Relaxed structures: LiCuAl2Se4

In LiCuAl2Se4, every Li atom was replaced by Na, K or Ag. Each began in the structure of LiCuAl2Se4, and the atoms and the lattice relaxed within its symmetry.

LiCuAl2Se4 (I-4), relaxed in HSE06 (our DFT code):
{"group": "I-4", "cell": {"a": 5.724, "c": 10.961}, "sites": [["Al", "2b", 0, 0, 0.5], ["Al", "2c", 0, 0.5, 0.25], ["Cu", "2d", 0, 0.5, 0.75], ["Li", "2a", 0, 0, 0], ["Se", "8g", 0.2363, 0.2461, 0.3733]]}

LiCuAl2Se4 (I-4), relaxed in vdW-DF2 (VASP):
{"group": "I-4", "cell": {"a": 5.873, "c": 11.274}, "sites": [["Al", "2b", 0, 0, 0.5], ["Al", "2c", 0, 0.5, 0.25], ["Cu", "2d", 0, 0.5, 0.75], ["Li", "2a", 0, 0, 0], ["Se", "8g", 0.2362, 0.2489, 0.3747]]}

LiCuAl2Se4 (I-4), relaxed in LC-ωPBE (our DFT code):
{"group": "I-4", "cell": {"a": 5.654, "c": 10.864}, "sites": [["Al", "2b", 0, 0, 0.5], ["Al", "2c", 0, 0.5, 0.25], ["Cu", "2d", 0, 0.5, 0.75], ["Li", "2a", 0, 0, 0], ["Se", "8g", 0.2368, 0.246, 0.3732]]}

LiCuAl2Se4 (I-4), relaxed in rev-vdW-DF2 (CP2K):
{"group": "I-4", "cell": {"a": 5.722, "c": 11.065}, "sites": [["Al", "2b", 0, 0, 0.5], ["Al", "2c", 0, 0.5, 0.25], ["Cu", "2d", 0, 0.5, 0.75], ["Li", "2a", 0, 0, 0], ["Se", "8g", 0.2418, 0.2463, 0.3734]]}

NaCuAl2Se4 (I-4), relaxed in PBEsol (our DFT code):
{"group": "I-4", "cell": {"a": 5.91, "c": 10.827}, "sites": [["Al", "2b", 0, 0, 0.5], ["Al", "2c", 0, 0.5, 0.25], ["Cu", "2d", 0, 0.5, 0.75], ["Na", "2a", 0, 0, 0], ["Se", "8g", 0.2237, 0.2277, 0.3636]]}

NaCuAl2Se4 (I-4), relaxed in r2SCAN (our DFT code):
{"group": "I-4", "cell": {"a": 5.95, "c": 10.812}, "sites": [["Al", "2b", 0, 0, 0.5], ["Al", "2c", 0, 0.5, 0.25], ["Cu", "2d", 0, 0.5, 0.75], ["Na", "2a", 0, 0, 0], ["Se", "8g", 0.2199, 0.23, 0.3648]]}

NaCuAl2Se4 (I-4), relaxed in LC-ωPBE (our DFT code):
{"group": "I-4", "cell": {"a": 5.919, "c": 10.69}, "sites": [["Al", "2b", 0, 0, 0.5], ["Al", "2c", 0, 0.5, 0.25], ["Cu", "2d", 0, 0.5, 0.75], ["Na", "2a", 0, 0, 0], ["Se", "8g", 0.217, 0.2313, 0.3653]]}

KCuAl2Se4 (I-4), unstable to distortion according to a learned potential, relaxed in PBEsol (our DFT code):
{"group": "I-4", "cell": {"a": 6.377, "c": 9.7}, "sites": [["Al", "2b", 0, 0, 0.5], ["Al", "2c", 0, 0.5, 0.25], ["Cu", "2d", 0, 0.5, 0.75], ["K", "2a", 0, 0, 0], ["Se", "8g", 0.2041, 0.2128, 0.3491]]}

KCuAl2Se4 (I-4), unstable to distortion according to a learned potential, relaxed in r2SCAN (our DFT code):
{"group": "I-4", "cell": {"a": 6.435, "c": 9.712}, "sites": [["Al", "2b", 0, 0, 0.5], ["Al", "2c", 0, 0.5, 0.25], ["Cu", "2d", 0, 0.5, 0.75], ["K", "2a", 0, 0, 0], ["Se", "8g", 0.1989, 0.2153, 0.3506]]}

KCuAl2Se4 (I-4), unstable to distortion according to a learned potential, relaxed in LC-ωPBE (our DFT code):
{"group": "I-4", "cell": {"a": 6.376, "c": 9.75}, "sites": [["Al", "2b", 0, 0, 0.5], ["Al", "2c", 0, 0.5, 0.25], ["Cu", "2d", 0, 0.5, 0.75], ["K", "2a", 0, 0, 0], ["Se", "8g", 0.1953, 0.2177, 0.3523]]}

AgCuAl2Se4 (I-4), relaxed in HSE06 (our DFT code):
{"group": "I-4", "cell": {"a": 5.809, "c": 11.063}, "sites": [["Ag", "2a", 0, 0, 0], ["Al", "2b", 0, 0, 0.5], ["Al", "2c", 0, 0.5, 0.25], ["Cu", "2d", 0, 0.5, 0.75], ["Se", "8g", 0.2273, 0.2371, 0.3687]]}

AgCuAl2Se4 (I-4), relaxed in vdW-DF2 (VASP):
{"group": "I-4", "cell": {"a": 6.009, "c": 11.377}, "sites": [["Ag", "2a", 0, 0, 0], ["Al", "2b", 0, 0, 0.5], ["Al", "2c", 0, 0.5, 0.25], ["Cu", "2d", 0, 0.5, 0.75], ["Se", "8g", 0.224, 0.2366, 0.3685]]}

AgCuAl2Se4 (I-4), relaxed in LC-ωPBE (our DFT code):
{"group": "I-4", "cell": {"a": 5.733, "c": 10.961}, "sites": [["Ag", "2a", 0, 0, 0], ["Al", "2b", 0, 0, 0.5], ["Al", "2c", 0, 0.5, 0.25], ["Cu", "2d", 0, 0.5, 0.75], ["Se", "8g", 0.2276, 0.2368, 0.3686]]}

AgCuAl2Se4 (I-4), relaxed in rev-vdW-DF2 (CP2K):
{"group": "I-4", "cell": {"a": 5.816, "c": 11.162}, "sites": [["Ag", "2a", 0, 0, 0], ["Al", "2b", 0, 0, 0.5], ["Al", "2c", 0, 0.5, 0.25], ["Cu", "2d", 0, 0.5, 0.75], ["Se", "8g", 0.2323, 0.236, 0.3683]]}
